Relaxed structures from a DFT study of interstitial Li at the intrinsic stacking fault on (111) in GaN (F-43m)

They can include metastable forms and reference structures, such as a clean host or a free molecule. Learned potentials proposed many of the starting structures, and made any amorphous part.

A guest at one site (Ga96LiN96, charge +1), relaxed in r2SCAN:
193
Lattice="9.543 -5.5097 0 0 11.0193 0 0 0 20.7713" pbc="T T T"
N 9.539 -5.507 1.945
N 7.944 -2.749 1.943
N 6.357 0.003 1.945
N 9.534 0.004 1.943
N 7.952 2.761 1.942
N 3.177 5.511 1.945
N 6.363 5.514 1.942
N 1.587 8.262 1.942
N 4.766 8.262 1.942
N 3.177 0.005 1.955
N 1.588 2.756 1.955
N 4.765 2.756 1.955
Ga 6.358 -3.671 2.584
Ga 9.53 -3.668 2.572
Ga 4.769 -0.925 2.572
Ga 7.947 -0.915 2.586
Ga 3.177 1.839 2.593
Ga 6.367 1.842 2.572
Ga 9.539 1.839 2.584
Ga 1.579 4.6 2.572
Ga 4.774 4.6 2.572
Ga 7.95 4.595 2.586
Ga 3.177 7.347 2.586
Ga 1.584 10.094 2.572
N 6.358 -3.671 4.54
N 9.517 -3.665 4.53
N 4.773 -0.938 4.53
N 7.948 -0.916 4.543
N 6.379 1.845 4.53
N 9.539 1.839 4.54
N 1.57 4.61 4.53
N 4.783 4.61 4.53
N 7.948 4.594 4.543
N 3.177 7.348 4.543
N 1.581 10.082 4.53
N 3.177 1.839 4.579
Ga 1.512 0.878 5.127
Ga 4.841 0.878 5.127
Ga 3.177 3.761 5.127
Ga 6.367 -1.844 5.188
Ga 9.534 -1.832 5.186
Ga 7.962 0.918 5.188
Ga 6.362 3.678 5.186
Ga 9.53 3.665 5.188
Ga 1.582 6.443 5.188
Ga 4.771 6.443 5.188
Ga 7.935 6.427 5.188
Ga 3.177 9.18 5.186
Li 3.177 1.839 6.493
N 7.96 -4.58 7.139
N 6.344 -1.829 7.139
N 9.515 -1.821 7.138
N 1.616 0.938 7.13
N 4.737 0.938 7.13
N 7.937 0.93 7.139
N 3.177 3.641 7.13
N 6.381 3.689 7.138
N 1.584 6.416 7.139
N 4.769 6.416 7.139
N 0.009 9.19 7.139
N 3.177 9.158 7.138
Ga 7.931 -2.746 7.798
Ga 0.003 0.007 7.792
Ga 6.35 0.007 7.792
Ga 9.524 0.014 7.798
Ga 7.966 2.764 7.798
Ga 3.177 5.503 7.792
Ga 6.372 5.524 7.798
Ga 1.583 8.249 7.798
Ga 4.77 8.249 7.798
Ga 3.177 -0.085 7.858
Ga 1.511 2.801 7.858
Ga 4.843 2.801 7.858
N 7.945 -2.749 9.74
N 0.002 0.006 9.734
N 6.352 0.006 9.734
N 9.534 0.003 9.74
N 7.951 2.761 9.74
N 3.177 5.505 9.734
N 6.362 5.513 9.74
N 1.587 8.263 9.74
N 4.766 8.263 9.74
N 3.177 -0.007 9.768
N 1.578 2.762 9.768
N 4.775 2.762 9.768
Ga 7.951 -4.585 10.394
Ga 6.353 -1.833 10.394
Ga 9.523 -1.825 10.412
Ga 1.581 0.918 10.409
Ga 4.772 0.918 10.409
Ga 7.945 0.924 10.394
Ga 3.177 3.681 10.409
Ga 6.373 3.685 10.412
Ga 1.584 6.426 10.394
Ga 4.769 6.426 10.394
Ga 0 9.186 10.394
Ga 3.177 9.167 10.412
N 7.949 -4.588 12.335
N 6.356 -1.833 12.335
N 9.535 -1.832 12.346
N 1.586 0.921 12.344
N 4.767 0.921 12.344
N 7.946 0.921 12.335
N 3.176 3.676 12.344
N 6.36 3.677 12.346
N 9.54 3.677 12.335
N 1.586 6.429 12.335
N 4.767 6.429 12.335
N 3.176 9.182 12.346
Ga 7.945 -2.753 12.99
Ga 3.176 0.001 12.992
Ga 6.359 0.002 12.99
Ga 9.537 0.005 12.99
Ga 1.584 2.758 12.992
Ga 4.768 2.758 12.992
Ga 7.951 2.757 12.99
Ga 3.176 5.514 12.99
Ga 6.358 5.515 12.99
Ga 9.537 5.511 12.99
Ga 1.584 8.265 12.99
Ga 4.769 8.265 12.99
N 9.538 -5.508 14.933
N 4.768 -2.753 14.933
N 7.947 -2.753 14.933
N 3.176 0.002 14.935
N 6.358 0.002 14.934
N 9.538 0.003 14.933
N 1.586 2.757 14.935
N 4.767 2.757 14.935
N 7.948 2.757 14.933
N 3.176 5.513 14.933
N 6.357 5.513 14.933
N 1.585 8.267 14.933
Ga 6.357 -3.671 15.582
Ga 9.538 -3.671 15.581
Ga 1.585 -0.916 15.581
Ga 4.767 -0.916 15.581
Ga 7.949 -0.916 15.581
Ga 3.176 1.839 15.582
Ga 6.358 1.839 15.581
Ga 9.538 1.839 15.582
Ga 1.586 4.594 15.581
Ga 4.767 4.594 15.581
Ga 7.947 4.593 15.581
Ga 3.176 7.35 15.581
N 6.357 -3.671 17.529
N 9.539 -3.671 17.529
N 1.586 -0.915 17.529
N 4.767 -0.915 17.529
N 7.949 -0.916 17.529
N 3.176 1.839 17.53
N 6.357 1.839 17.529
N 9.538 1.839 17.529
N 1.586 4.594 17.529
N 4.766 4.594 17.529
N 7.947 4.593 17.529
N 3.176 7.35 17.529
Ga 7.948 -4.589 18.171
Ga 3.176 -1.833 18.172
Ga 6.357 -1.834 18.171
Ga 9.539 -1.835 18.172
Ga 1.586 0.921 18.173
Ga 4.767 0.921 18.173
Ga 7.948 0.921 18.171
Ga 3.176 3.675 18.173
Ga 6.356 3.675 18.172
Ga 9.538 3.676 18.171
Ga 1.586 6.43 18.171
Ga 4.767 6.43 18.171
N 7.949 -4.588 20.122
N 3.176 -1.832 20.125
N 6.356 -1.834 20.122
N 9.54 -1.835 20.125
N 1.586 0.921 20.125
N 4.767 0.921 20.125
N 7.947 0.921 20.122
N 3.176 3.675 20.125
N 6.356 3.675 20.125
N 9.539 3.676 20.122
N 1.586 6.429 20.122
N 4.767 6.429 20.122
Ga 9.538 -5.507 20.761
Ga 7.946 -2.751 20.76
Ga 3.177 0.004 20.765
Ga 6.358 0.002 20.761
Ga 9.537 0.003 20.76
Ga 1.587 2.757 20.765
Ga 4.766 2.757 20.765
Ga 7.95 2.758 20.76
Ga 3.176 5.513 20.761
Ga 6.359 5.513 20.76
Ga 1.586 8.265 20.76
Ga 4.767 8.265 20.76

A guest at one site (Ga96LiN96, charge +1), relaxed in r2SCAN:
193
Lattice="9.543 -5.5097 0 0 11.0193 0 0 0 20.7713" pbc="T T T"
Ga 7.95 -2.754 0.01
Ga 3.175 0.002 0.01
Ga 6.358 0.002 0.01
Ga 9.54 0.001 0.01
Ga 1.584 2.758 0.008
Ga 4.766 2.758 0.01
Ga 7.949 2.758 0.008
Ga 3.176 5.515 0.01
Ga 6.356 5.515 0.01
Ga 9.536 5.51 0.01
Ga 1.583 8.266 0.01
Ga 4.766 8.265 0.008
N 4.766 -2.752 1.953
N 7.949 -2.753 1.954
N 3.176 0.002 1.954
N 6.357 0.002 1.954
N 9.539 0.001 1.954
N 1.586 2.757 1.953
N 4.766 2.757 1.954
N 7.947 2.757 1.953
N 3.176 5.513 1.954
N 6.356 5.513 1.954
N 9.537 5.511 1.954
N 1.584 8.267 1.954
Ga 6.357 -3.67 2.601
Ga 9.539 -3.672 2.601
Ga 1.585 -0.916 2.601
Ga 4.766 -0.916 2.602
Ga 7.948 -0.916 2.601
Ga 3.176 1.839 2.602
Ga 6.357 1.839 2.602
Ga 9.537 1.838 2.601
Ga 1.587 4.593 2.601
Ga 4.766 4.594 2.601
Ga 7.946 4.593 2.601
Ga 3.176 7.35 2.601
N 6.357 -3.669 4.549
N 9.539 -3.672 4.549
N 1.585 -0.916 4.549
N 7.947 -0.916 4.549
N 9.537 1.838 4.549
N 1.587 4.593 4.549
N 4.766 4.594 4.549
N 7.946 4.593 4.549
N 3.176 7.35 4.549
N 4.766 -0.915 4.551
N 3.176 1.839 4.551
N 6.356 1.839 4.551
Ga 7.947 -4.589 5.19
Ga 3.176 -1.833 5.193
Ga 6.357 -1.833 5.193
Ga 9.538 -1.835 5.189
Ga 1.586 0.92 5.193
Ga 4.766 0.921 5.195
Ga 7.947 0.92 5.193
Ga 3.177 3.675 5.193
Ga 6.356 3.675 5.193
Ga 9.537 3.675 5.189
Ga 1.585 6.43 5.19
Ga 4.766 6.431 5.189
N 7.947 -4.589 7.14
N 3.175 -1.833 7.146
N 6.357 -1.833 7.146
N 9.538 -1.834 7.14
N 1.586 0.919 7.146
N 4.766 0.921 7.149
N 7.946 0.919 7.146
N 3.177 3.675 7.146
N 6.355 3.675 7.146
N 9.538 3.675 7.14
N 1.585 6.43 7.14
N 4.766 6.431 7.14
Ga 7.95 -2.753 7.781
Ga 3.177 0.003 7.79
Ga 6.356 0.003 7.79
Ga 9.54 0.001 7.781
Ga 1.584 2.758 7.781
Ga 4.766 2.757 7.79
Ga 7.949 2.758 7.781
Ga 3.176 5.514 7.781
Ga 6.357 5.514 7.781
Ga 9.536 5.511 7.781
Ga 1.583 8.266 7.781
Ga 4.766 8.265 7.781
N 7.951 -2.754 9.733
N 9.541 0.001 9.733
N 1.582 2.759 9.733
N 7.951 2.759 9.733
N 3.176 5.516 9.733
N 6.357 5.516 9.733
N 9.535 5.51 9.733
N 1.582 8.265 9.733
N 4.766 8.263 9.733
N 3.177 0.003 9.75
N 6.356 0.003 9.75
N 4.766 2.756 9.75
Ga 7.947 -4.589 10.373
Ga 6.358 -1.845 10.362
Ga 9.536 -1.833 10.376
Ga 1.575 0.925 10.362
Ga 4.766 0.921 10.384
Ga 7.958 0.925 10.362
Ga 3.167 3.682 10.362
Ga 6.366 3.682 10.362
Ga 9.54 3.677 10.376
Ga 1.585 6.43 10.373
Ga 4.766 6.428 10.376
Ga 3.175 9.174 10.362
N 7.947 -4.589 12.328
N 6.361 -1.857 12.319
N 9.536 -1.833 12.33
N 1.563 0.928 12.318
N 7.969 0.928 12.319
N 3.158 3.691 12.318
N 6.374 3.691 12.318
N 9.539 3.676 12.33
N 1.585 6.43 12.328
N 4.766 6.429 12.33
N 3.171 9.162 12.318
N 4.766 0.921 12.367
Ga 3.102 -0.04 12.909
Ga 6.43 -0.04 12.91
Ga 4.766 2.842 12.909
Ga 7.956 -2.762 12.974
Ga 1.579 2.761 12.972
Ga 7.953 2.76 12.972
Ga 0.008 5.51 12.974
Ga 3.171 5.525 12.974
Ga 6.361 5.524 12.974
Ga 9.525 5.51 12.974
Ga 1.577 8.257 12.974
Ga 4.766 8.26 12.972
Li 4.766 0.921 14.278
N 7.934 -2.747 14.925
N 0.006 0.011 14.925
N 3.205 0.019 14.914
N 6.327 0.019 14.914
N 9.526 0.011 14.925
N 4.766 2.724 14.914
N 1.56 2.772 14.925
N 7.972 2.771 14.925
N 3.174 5.498 14.925
N 6.358 5.498 14.925
N 4.766 8.238 14.925
N 1.598 8.273 14.925
Ga 9.52 -3.665 15.583
Ga 4.766 -1.003 15.64
Ga 1.593 -0.911 15.577
Ga 7.939 -0.911 15.577
Ga 3.1 1.883 15.64
Ga 6.433 1.883 15.64
Ga 1.572 4.607 15.583
Ga 4.766 4.585 15.577
Ga 7.961 4.607 15.583
Ga 3.171 7.331 15.583
Ga 6.361 7.33 15.583
Ga 0.013 7.354 15.583
N 9.535 -3.669 17.527
N 1.591 -0.913 17.522
N 7.941 -0.913 17.521
N 9.54 1.84 17.527
N 1.583 4.595 17.527
N 4.766 4.587 17.522
N 7.95 4.595 17.527
N 3.176 7.346 17.527
N 6.357 7.346 17.527
N 4.766 -0.924 17.552
N 3.169 1.843 17.552
N 6.364 1.843 17.552
Ga 7.947 -4.589 18.186
Ga 6.366 -1.843 18.194
Ga 9.536 -1.833 18.18
Ga 1.573 0.917 18.194
Ga 4.766 0.921 18.189
Ga 7.959 0.917 18.194
Ga 3.173 3.688 18.194
Ga 6.36 3.688 18.194
Ga 9.54 3.677 18.18
Ga 1.585 6.43 18.186
Ga 4.766 6.428 18.18
Ga 3.167 9.176 18.194
N 7.947 -4.589 20.128
N 6.359 -1.835 20.132
N 9.537 -1.834 20.124
N 1.583 0.919 20.132
N 4.766 0.921 20.128
N 7.949 0.919 20.132
N 3.176 3.678 20.132
N 6.357 3.678 20.132
N 9.538 3.676 20.124
N 1.585 6.43 20.128
N 4.766 6.43 20.124
N 3.174 9.184 20.132
